Relaxed structures: R32 Ni3Se2(10-11) on P63/mmc Tl(0001)

3 cells of Ni3Se2(10-11) on 5 of Tl(0001), with [1-210] along [1-100]; the film is strained by +1.7% and −1.0% in the plane and −0.2% along its normal. The learned potential PET-MAD placed the film on the substrate, for up to three pairs of terminations. DFT then relaxed up to 6 Å on each side of the interface, with the rest of the substrate held and the rest of the film rigid, and the same atoms of each slab alone.

The interface (27 Ni, 18 Se and 25 Tl atoms), relaxed in r2SCAN+rVV10:
70
Lattice="0 6.0602 0 -8.7471 -3.0301 0 0 0 38.4" pbc="T T F"
Tl -6.999 -2.022 7.092
Tl -5.25 1.008 7.092
Tl -1.751 1.008 7.092
Tl -3.5 4.038 7.092
Tl -0.001 4.038 7.092
Tl -5.249 -1.014 9.902
Tl -6.999 2.016 9.902
Tl -3.5 2.016 9.902
Tl -0.001 2.016 9.902
Tl -1.75 5.046 9.902
Tl -6.998 -2.02 12.662
Tl -5.248 1.01 12.662
Tl -1.749 1.01 12.662
Tl -3.499 4.04 12.662
Tl 0 4.04 12.662
Tl -0.079 2.079 15.423
Tl -1.818 5.096 15.364
Tl -5.367 -0.906 15.476
Tl -3.654 2.103 15.543
Tl -7.065 2.125 15.587
Tl -1.866 1.359 18.126
Tl -3.615 4.735 18.194
Tl -0.255 4.514 18.333
Tl -7.109 -1.013 18.431
Tl -5.446 2.149 18.637
Ni -7.146 0.87 20.681
Se -2.088 3.088 20.731
Ni -4.289 3.824 20.726
Se -4.946 0.021 20.78
Ni -1.354 0.864 20.765
Se -7.915 3.113 20.752
Ni -0.64 4.63 21.747
Ni -6.473 -1.421 21.777
Ni -3.55 1.592 21.798
Se -7.968 0.07 22.845
Ni -5.734 0.818 22.85
Ni -2.814 3.84 22.846
Ni -8.644 -2.203 22.86
Se -2.133 0.048 22.871
Se -5.061 3.08 22.87
Se -4.925 0.042 24.91
Ni -7.168 0.804 24.937
Ni -1.334 0.805 24.942
Se -7.837 3.075 24.912
Se -2.006 3.075 24.91
Ni -4.247 3.835 24.94
Ni -6.423 -1.432 25.975
Ni -3.507 1.598 25.975
Ni -0.591 4.628 25.975
Ni -8.611 -2.225 27.015
Se -7.943 0.04 27.035
Se -2.112 0.04 27.035
Ni -5.696 0.805 27.015
Se -5.028 3.07 27.035
Ni -2.78 3.835 27.015
Se -4.864 0.062 29.068
Ni -7.173 0.785 29.081
Ni -1.342 0.785 29.081
Se -7.78 3.093 29.068
Se -1.949 3.093 29.068
Ni -4.258 3.815 29.081
Ni -6.355 -1.394 30.176
Ni -3.44 1.636 30.176
Ni -0.524 4.666 30.176
Ni -8.597 -2.036 31.015
Ni -5.681 0.994 31.015
Ni -2.765 4.024 31.015
Se -7.808 0.115 31.311
Se -1.977 0.115 31.311
Se -4.893 3.145 31.311

The strained slab of R32 Ni3Se2(10-11) alone (27 Ni and 18 Se atoms), relaxed in r2SCAN+rVV10:
45
Lattice="0 6.0602 0 -8.7471 -3.0301 0 0 0 24" pbc="T T F"
Se -5.079 0.121 6.682
Se -7.995 3.151 6.682
Se -2.163 3.151 6.682
Ni -7.221 0.977 6.945
Ni -1.39 0.977 6.945
Ni -4.305 4.007 6.945
Ni -6.531 -1.388 7.797
Ni -3.616 1.642 7.797
Ni -0.7 4.672 7.797
Ni -8.652 -2.222 8.883
Se -8.03 0.064 8.907
Se -2.199 0.064 8.907
Ni -5.736 0.808 8.883
Se -5.114 3.094 8.907
Ni -2.821 3.838 8.883
Se -4.947 0.045 10.939
Se -7.863 3.075 10.939
Se -2.031 3.075 10.939
Ni -7.188 0.807 10.962
Ni -1.357 0.807 10.962
Ni -4.272 3.837 10.962
Ni -6.451 -1.43 12.003
Ni -3.536 1.6 12.003
Ni -0.62 4.631 12.003
Ni -8.64 -2.223 13.043
Ni -5.724 0.807 13.043
Ni -2.809 3.838 13.043
Se -7.972 0.042 13.062
Se -2.141 0.042 13.062
Se -5.056 3.072 13.062
Se -4.893 0.065 15.096
Ni -7.202 0.787 15.109
Ni -1.371 0.787 15.109
Se -7.809 3.095 15.096
Se -1.977 3.095 15.096
Ni -4.286 3.817 15.109
Ni -6.384 -1.392 16.203
Ni -3.468 1.638 16.203
Ni -0.553 4.668 16.203
Ni -8.626 -2.034 17.043
Ni -5.71 0.996 17.043
Ni -2.794 4.026 17.043
Se -7.837 0.117 17.339
Se -2.006 0.117 17.339
Se -4.921 3.147 17.339
